Relaxed structures: GaAs0.125Sb0.875/In0.5Al0.5As on AlAs0.55Sb0.45(001)

Each layer is strained to the substrate's lattice, and an alloy is one quasirandom cell.

Bulk GaAs0.125Sb0.875, strained in its (001) plane (GaAs0.125Sb0.875), relaxed in r2SCAN+rVV10:
{"group": "C2", "cell": {"a": 11.78, "b": 11.78, "c": 12.39, "beta": 90.0}, "sites": [["As", "4c", 0.1224, 0.1253, 0.1226], ["Ga", "2a", 0, 0.2399, 0], ["Ga", "2a", 0, 0.7499, 0], ["Ga", "2b", 0, 0.2499, 0.5], ["Ga", "2b", 0, 0.7518, 0.5], ["Ga", "4c", 0.0006, 0.4991, 0.2482], ["Ga", "4c", 0.0055, 0.0056, 0.2429], ["Ga", "4c", 0.2431, 0.2451, 0.2412], ["Ga", "4c", 0.2437, 0.0055, 0.007], ["Ga", "4c", 0.2493, 0.999, 0.502], ["Ga", "4c", 0.2499, 0.7501, 0.2504], ["Sb", "4c", 0.1229, 0.1247, 0.6271], ["Sb", "4c", 0.1247, 0.8773, 0.373], ["Sb", "4c", 0.125, 0.3728, 0.3727], ["Sb", "4c", 0.1253, 0.8768, 0.8772], ["Sb", "4c", 0.1254, 0.3732, 0.8768], ["Sb", "4c", 0.1272, 0.6252, 0.6271], ["Sb", "4c", 0.1273, 0.6246, 0.1229]]}

Bulk In0.5Al0.5As, strained in its (001) plane (In0.5Al0.5As), relaxed in r2SCAN+rVV10:
{"group": "C2", "cell": {"a": 11.78, "b": 11.78, "c": 11.691, "beta": 90.0}, "sites": [["Al", "4c", 0.1211, 0.625, 0.8705], ["Al", "4c", 0.1213, 0.625, 0.3795], ["Al", "4c", 0.125, 0.3789, 0.62], ["Al", "4c", 0.125, 0.8711, 0.6211], ["As", "2a", 0, 0.2497, 0], ["As", "2a", 0, 0.7364, 0], ["As", "2b", 0, 0.2628, 0.5], ["As", "2b", 0, 0.7498, 0.5], ["As", "4c", 0.0065, 0.9937, 0.74], ["As", "4c", 0.0066, 0.5069, 0.7401], ["As", "4c", 0.2368, 0.7505, 0.7498], ["As", "4c", 0.2432, 0.4932, 0.4905], ["As", "4c", 0.2436, 0.5062, 0.9901], ["As", "4c", 0.25, 0.7501, 0.2697], ["In", "4c", 0.1249, 0.3793, 0.1296], ["In", "4c", 0.1249, 0.8706, 0.1296], ["In", "4c", 0.1294, 0.125, 0.3796], ["In", "4c", 0.1296, 0.125, 0.8704]]}

A superlattice of the two layers (12 Al, 28 As, 24 Ga, 12 In and 20 Sb atoms), relaxed in r2SCAN:
96
Lattice="8.3297 0 0 0 8.3297 0 0 0 36.1419" pbc="T T T"
Ga 4.174 4.187 0.768
Ga 8.319 4.154 0.777
Ga 4.096 8.319 0.834
Ga 0.072 0.012 0.858
As 2.101 0.011 2.309
Sb 2.093 4.174 2.323
Sb 6.232 0.021 2.356
Sb 6.234 4.14 2.355
Ga 2.16 2.001 3.832
Ga 2.085 6.355 3.775
Ga 6.249 6.246 3.869
Ga 6.144 2.078 3.96
Sb 0.017 2.066 5.387
As 4.127 2.064 5.379
Sb 0.023 6.267 5.39
Sb 4.144 6.264 5.386
Ga 4.16 0.096 6.878
Ga 4.143 4.068 6.855
Ga 0.015 4.164 6.942
Ga 0.001 0.004 6.967
Sb 2.099 0.016 8.492
Sb 6.227 0.021 8.488
Sb 2.099 4.149 8.494
Sb 6.227 4.151 8.49
Ga 2.08 2.081 10.07
Ga 6.253 2.069 10.092
Ga 2.092 6.249 10.05
Ga 6.235 6.268 10.071
Sb 4.151 2.055 11.638
Sb 4.147 6.28 11.645
Sb 0.018 2.064 11.655
Sb 0.017 6.269 11.662
Ga 4.164 4.164 13.145
Ga 0.003 4.148 13.21
Ga 0.103 0.023 13.3
Ga 4.076 0.007 13.272
Sb 2.12 4.146 14.742
Sb 6.212 4.137 14.741
As 2.11 0.037 14.775
Sb 6.235 0.021 14.767
Ga 2.112 6.34 16.182
Ga 2.19 2.012 16.314
Ga 6.232 6.237 16.271
Ga 6.127 2.084 16.374
Sb 8.329 2.134 17.787
Sb 0.03 6.187 17.75
Sb 4.147 6.27 17.82
As 4.157 2.059 17.868
Al 4.157 4.083 19.315
Al 4.179 0.079 19.372
Al 0.005 4.172 19.422
In 8.301 8.312 19.496
As 2.109 4.141 20.708
As 6.216 4.238 20.744
As 2.219 0.021 20.84
As 6.095 8.256 20.918
In 2.149 6.208 22.332
Al 6.188 6.201 22.284
In 2.129 2.121 22.378
In 6.208 2.13 22.354
As 8.214 6.237 23.689
As 8.327 2.08 23.869
As 4.294 6.123 23.858
As 4.175 2.19 24
Al 4.201 4.199 25.386
In 8.289 4.212 25.367
In 4.205 8.283 25.381
In 8.285 8.271 25.361
As 2.186 4.282 26.785
As 6.138 4.169 26.903
As 2.077 8.216 26.902
As 6.25 8.325 27.019
In 2.12 2.12 28.305
Al 6.216 2.116 28.307
Al 2.118 6.208 28.301
Al 6.218 6.212 28.304
As 8.328 6.118 29.595
As 8.219 2.2 29.711
As 4.174 6.237 29.719
As 4.285 2.086 29.835
Al 8.287 4.2 31.134
Al 4.203 8.289 31.133
In 8.292 8.288 31.087
Al 4.209 4.199 31.153
As 2.077 4.175 32.411
As 2.171 8.322 32.486
As 6.254 4.285 32.588
As 6.159 8.205 32.623
In 2.099 2.105 34.01
In 2.084 6.227 34.043
In 6.235 2.076 34.057
Al 6.243 6.252 34.111
As 0.024 2.063 35.598
As 4.145 2.079 35.626
As 4.234 6.258 35.556
As 8.259 6.265 35.573
